Relaxed surfaces of GaAl3Ag2Na2O8 (P1)

Miller indices refer to the conventional cell with roughly a = 5.3 Å, b = 5.5 Å, c = 7.0 Å, alpha = 90.0°, beta = 90.1°, gamma = 90.0°. A slab's termination, or an adsorbate's site, needn't be the most stable one. Unless it was free, the lattice is the bulk crystal's, which may come from another functional.

A (011) slab (12 Ag, 18 Al, 6 Ga, 12 Na and 48 O atoms), relaxed in r2SCAN with the first 34 atoms held:
96
Lattice="8.8879 0 0 -0.0143 10.6565 0 0 0 27.7336" pbc="T T F"
Na 3.533 2.709 11.715
Na 3.526 8.038 11.715
Na 8.503 0.038 12.266
O 0.096 3.054 12.32
Na 8.496 5.366 12.266
O 0.089 8.382 12.32
O 6.251 0.349 12.777
Ag 6.703 2.693 12.826
O 6.244 5.677 12.777
Ag 6.696 8.021 12.826
Ag 2.641 5.325 13.33
Ag 2.634 10.653 13.33
O 2.568 3.008 13.845
O 2.561 8.336 13.845
Al 0.839 2.638 13.872
Al 0.832 7.966 13.872
O 0.663 0.9 14.13
O 0.655 6.228 14.13
Al 5.677 5.317 14.416
Al 5.67 10.645 14.416
O 5.313 3.594 14.52
O 5.306 8.923 14.52
O 4.279 0.937 14.872
O 4.272 6.266 14.872
Al 3.892 2.651 14.957
Al 3.885 7.979 14.957
O 8.877 3.49 15.155
O 8.87 8.818 15.155
Ga 8.748 5.294 15.493
Ga 8.74 10.622 15.493
O 6.968 0.404 15.564
O 6.961 5.732 15.564
Na 6.892 2.7 16.019
Na 6.885 8.028 16.019
Na 5.011 4.901 7.758
Na 5.016 0.239 7.923
Na 1.784 9.116 7.867
O 5.4 2.789 8.081
O 5.56 8.697 8.122
Ag 3.994 7.378 8.209
O 2.918 5.65 8.444
O 2.796 0.383 8.492
Ag 3.277 2.589 8.64
Ag 8.147 5.221 9.303
Ag 8.193 10.609 9.302
Al 6.356 8.049 9.524
O 8.106 8.361 9.536
Al 6.298 2.595 9.553
O 8.031 2.992 9.573
O 6.167 6.265 9.757
O 6.227 0.86 9.895
Al 2.349 5.347 10.049
Al 2.349 0.034 10.128
O 1.933 3.628 10.238
O 1.924 8.973 10.227
Al 0.512 2.673 10.618
O 0.93 6.279 10.579
Al 0.539 7.995 10.633
O 0.938 0.969 10.656
O 5.547 3.501 10.905
O 5.574 8.765 10.971
Ga 5.389 5.32 11.137
Ga 5.377 10.572 11.189
O 3.617 0.389 11.339
O 3.594 5.721 11.308
Na 2.895 5.326 16.365
Na 2.883 10.637 16.361
O 3.424 3.04 16.646
O 3.435 8.357 16.652
Ag 1.133 2.612 17.025
Ag 1.14 7.942 17.106
O 0.659 0.302 17.159
O 0.663 5.563 17.181
Ag 6.021 5.256 17.584
Ag 5.968 10.556 17.567
O 5.887 2.896 18.11
O 5.924 8.212 18.145
Al 4.155 2.529 18.16
Al 4.178 7.889 18.18
O 3.973 0.788 18.369
O 3.996 6.135 18.371
Al 0.108 5.204 18.843
Al 0.096 10.583 18.818
Al 7.288 2.42 18.933
O 8.647 8.871 18.888
O 8.599 3.48 18.984
Al 7.365 7.783 18.95
O 7.56 0.803 19.294
O 7.593 6.146 19.273
Ga 3.019 5.098 19.416
Ga 2.951 10.384 19.415
O 3.451 3.37 19.528
O 3.462 8.721 19.528
O 1.419 0.442 19.894
O 1.398 5.368 20.015
Na 1.421 2.697 20.362

A (011) slab (6 Ag, 9 Al, 3 Ga, 6 Na and 24 O atoms), relaxed in r2SCAN with the first 16 atoms held:
48
Lattice="5.3283 0 0 0.0119 8.8879 0 0 0 27.1825" pbc="T T F"
Na 5.302 8.503 11.715
O 2.274 0.1 11.769
O 4.988 6.251 12.226
Ag 2.644 6.707 12.275
Ag 0.007 2.648 12.779
Al 2.692 0.843 13.321
O 2.324 2.572 13.294
O 4.429 0.664 13.579
Al 0.019 5.684 13.865
O 1.741 5.317 13.969
O 4.397 4.28 14.321
Al 2.683 3.895 14.406
O 1.85 8.882 14.603
Ga 0.046 8.755 14.942
O 4.934 6.968 15.013
Na 2.637 6.896 15.468
Na 5.263 5.072 7.291
O 2.252 5.393 7.556
O 4.767 3.043 8.016
Ag 2.563 3.354 8.074
Ag 0.084 8.162 8.73
Al 2.688 6.259 9.001
O 2.312 7.988 9.044
O 4.449 6.152 9.268
Al 5.267 2.35 9.516
O 1.665 1.894 9.613
Al 2.642 0.487 10.045
O 4.345 0.925 10.03
O 1.878 5.505 10.412
Ga 0.057 5.365 10.621
O 4.961 3.577 10.801
Na 2.625 3.471 11.099
Na 0.022 2.899 15.796
O 2.292 3.434 16.097
Ag 2.729 1.089 16.504
O 5.108 0.657 16.65
Ag 0.06 6.091 17.057
Al 2.779 4.174 17.606
O 2.397 5.908 17.622
O 4.533 4.03 17.794
Al 0.065 0.12 18.326
Al 2.839 7.337 18.431
O 1.774 8.641 18.635
O 4.456 7.624 18.809
Ga 0.235 3.046 18.85
O 1.981 3.369 18.965
O 4.992 1.463 19.429
Na 2.763 1.419 19.84

A (010) slab (4 Ag, 6 Al, 2 Ga, 4 Na and 16 O atoms), relaxed in r2SCAN with the first 16 atoms held:
32
Lattice="5.3283 0 0 -0.0019 7.0071 0 0 0 24.4212" pbc="T T F"
O 4.972 5.836 10.23
Al 2.667 2.638 10.503
Ag 2.628 6.165 10.55
O 4.381 2.994 10.673
O 1.725 4.028 11.032
Na 5.288 0.92 11.211
Al 0.003 4.382 11.175
O 2.272 1.269 11.551
O 4.918 4.69 12.87
Al 2.69 0.902 13.232
Na 2.622 4.353 13.185
O 4.428 0.602 13.326
O 1.835 6.451 13.723
Ag 0.005 2.659 13.913
Ga 0.03 6.143 13.911
O 2.322 2.283 14.274
O 4.836 4.557 7.375
Na 2.563 4.253 7.458
O 4.43 0.504 7.936
Ag 5.141 2.581 7.978
O 1.797 6.306 8.162
Al 2.771 0.682 8.263
Ga 5.31 5.937 8.387
O 2.248 2.203 8.829
O 4.895 5.726 15.669
Al 2.625 2.454 16.032
Al 0.066 4.172 16.18
O 4.351 2.838 16.271
O 1.728 3.936 16.459
Ag 2.416 6.069 16.456
Na 5.206 0.78 16.949
O 2.157 1.083 16.938

A (01-1) slab (12 Ag, 18 Al, 6 Ga, 12 Na and 48 O atoms), relaxed in r2SCAN with the first 34 atoms held:
96
Lattice="8.8784 0 0 0.0187 10.6565 0 0 0 27.7475" pbc="T T F"
Na 8.534 0.055 11.719
Na 8.543 5.383 11.719
Al 1.449 2.672 12.218
O 8.605 3.07 12.203
Al 1.459 8 12.218
O 8.614 8.398 12.203
O 1.623 0.958 12.571
O 1.632 6.286 12.571
O 5.831 3.511 12.792
Ga 5.475 5.316 12.752
O 5.84 8.839 12.792
Ga 5.484 10.644 12.752
O 6.983 0.918 13.192
O 6.993 6.246 13.192
Al 7.281 2.655 13.302
Al 7.29 7.983 13.302
O 2.222 3.613 13.49
O 2.232 8.941 13.49
Al 2.406 0.006 13.82
Al 2.416 5.335 13.82
O 4.135 0.363 13.969
O 4.144 5.691 13.969
Ag 4.203 2.706 14.424
Ag 4.212 8.034 14.424
Ag 8.243 0.01 14.92
Ag 8.252 5.338 14.92
O 7.73 3.022 14.972
O 7.739 8.351 14.972
O 1.608 0.421 15.346
O 1.617 5.749 15.346
Na 1.153 2.718 15.387
Na 1.162 8.047 15.387
Na 5.181 0.047 16.028
Na 5.19 5.375 16.028
Na 3.095 5.356 7.389
O 3.083 8.08 7.833
O 3.092 3.104 7.914
O 5.116 0.876 8.181
O 5.12 6.155 8.164
Al 4.616 2.466 8.311
Al 4.668 7.791 8.289
O 0.244 3.382 8.375
O 0.27 8.719 8.403
O 1.425 6.132 8.743
Ga 0.1 10.444 8.726
O 1.471 0.865 8.793
Ga 8.879 5.082 8.755
Al 1.727 2.595 8.909
Al 1.73 7.883 8.904
O 5.577 8.853 9.245
O 5.563 3.522 9.267
Al 5.753 5.249 9.524
Al 5.775 10.594 9.487
O 7.501 0.268 9.645
O 7.476 5.626 9.692
Ag 7.552 2.603 10.199
Ag 7.58 7.989 10.193
O 2.145 2.988 10.598
O 2.158 8.276 10.589
Ag 2.72 10.623 10.621
Ag 2.691 5.288 10.7
O 4.961 0.41 10.994
O 4.948 5.765 11
Na 4.41 2.655 11.336
Na 4.421 8.025 11.317
O 5.251 3.03 16.41
Al 6.965 2.624 16.516
O 5.249 8.369 16.454
Al 6.983 8.008 16.567
O 7.218 0.917 16.778
O 7.176 6.283 16.869
O 2.515 3.53 16.992
Ga 2.094 5.319 17.111
O 2.501 8.823 17.079
Ga 2.15 10.626 17.078
O 3.623 0.923 17.481
O 3.616 6.258 17.484
Al 3.95 2.658 17.575
O 7.729 3.576 17.748
Al 3.965 7.994 17.666
O 7.792 9.007 17.772
Al 7.953 0.085 18.181
Al 7.844 5.285 18.194
O 0.834 0.4 18.305
O 0.718 5.621 18.275
Ag 0.825 2.659 18.391
Ag 0.763 7.866 18.409
Ag 4.837 5.157 19.086
O 4.325 2.991 19.234
O 4.445 8.34 19.296
Ag 5.622 9.996 19.509
O 7.147 0.663 19.609
O 6.939 5.423 19.672
Na 3.279 1.041 19.801
Na 6.567 2.849 19.773
Na 6.318 7.421 20.246

A (101) slab (6 Ag, 9 Al, 3 Ga, 6 Na and 24 O atoms), relaxed in r2SCAN with the first 16 atoms held:
48
Lattice="5.46 0 0 -0.0212 8.8017 0 0 0 26.568" pbc="T T F"
O 0.756 3.515 11.652
O 4.788 7.957 11.687
Ga 4.438 3.045 11.769
Al 1.019 7.456 11.752
O 3.394 4.466 12.299
O 2.065 8.787 12.264
Al 3.768 0.029 12.817
Al 1.7 4.457 12.817
O 1.194 6.136 12.901
O 4.254 1.708 13.019
Ag 1.083 1.447 13.828
Ag 4.436 5.834 13.857
O 1.561 3.696 14.402
O 3.844 8.019 14.382
Na 3.716 2.901 14.916
Na 1.731 7.239 14.877
O 4.777 2.457 7.429
O 0.746 6.74 7.399
Al 0.872 2.01 7.847
Ga 4.56 6.386 7.854
O 3.37 7.68 8.05
O 2.056 3.192 8.088
Al 1.69 7.67 8.532
Al 3.733 3.255 8.55
O 1.202 0.548 8.66
O 4.168 4.944 8.834
Ag 4.386 0.258 9.593
Ag 1.106 4.705 9.574
O 3.877 2.444 10.13
O 1.537 6.943 10.147
Na 1.785 1.655 10.713
Na 3.652 6.13 10.771
O 0.764 0.309 15.841
O 4.806 4.743 15.901
Al 1.023 4.201 16.003
Ga 4.443 8.593 16.016
O 3.407 1.181 16.639
O 2.077 5.5 16.616
Al 1.659 1.181 17.128
O 1.17 2.87 17.133
Al 3.813 5.556 17.152
O 4.28 7.251 17.25
Ag 4.215 2.765 17.931
Ag 1.261 7.149 17.883
O 1.486 0.346 18.646
O 3.96 4.734 18.685
Na 1.722 4.178 18.94
Na 3.703 8.623 18.967

A (10-1) slab (6 Ag, 9 Al, 3 Ga, 6 Na and 24 O atoms), relaxed in r2SCAN with the first 16 atoms held:
48
Lattice="5.46 0 0 0.0057 8.8039 0 0 0 26.7083" pbc="T T F"
Na 1.747 2.465 11.7
Na 3.724 6.921 11.651
O 1.209 0.265 12.235
O 4.262 4.774 12.293
Ag 4.452 1.106 12.782
Ag 1.091 5.484 12.761
O 3.415 8.043 13.683
O 2.094 3.587 13.751
Al 1.721 8.54 13.83
Al 3.775 4.131 13.856
O 4.817 2.808 14.397
O 0.777 7.165 14.427
Al 1.048 2.737 14.897
Ga 4.459 7.153 14.911
O 1.576 1.06 14.988
O 3.873 5.422 15.058
Na 3.495 3.618 7.582
Na 2.038 8.026 7.58
O 1.354 5.948 7.943
O 4.117 1.528 7.976
Ag 0.712 2.057 8.646
Ag 4.785 6.531 8.608
O 2.051 0.368 9.529
O 3.444 4.857 9.458
Al 1.738 5.356 9.541
Al 3.739 0.926 9.572
O 0.788 3.94 10.105
O 4.785 8.378 10.117
Ga 4.479 3.93 10.68
Al 1.014 8.304 10.67
O 3.872 2.202 10.805
O 1.557 6.631 10.764
Na 3.722 1.302 15.789
Na 1.76 5.637 15.817
O 1.229 3.495 16.474
O 4.254 8.002 16.537
Ag 1.194 8.601 17.034
Ag 4.358 4.224 17.074
O 3.367 2.317 17.85
O 2.151 6.656 17.893
Al 1.697 2.872 18.08
Al 3.793 7.275 18.105
O 0.703 1.507 18.526
O 4.893 5.989 18.502
Ga 4.441 1.22 18.78
Al 1.066 5.649 18.752
O 1.591 4.143 19.239
O 3.817 8.501 19.333
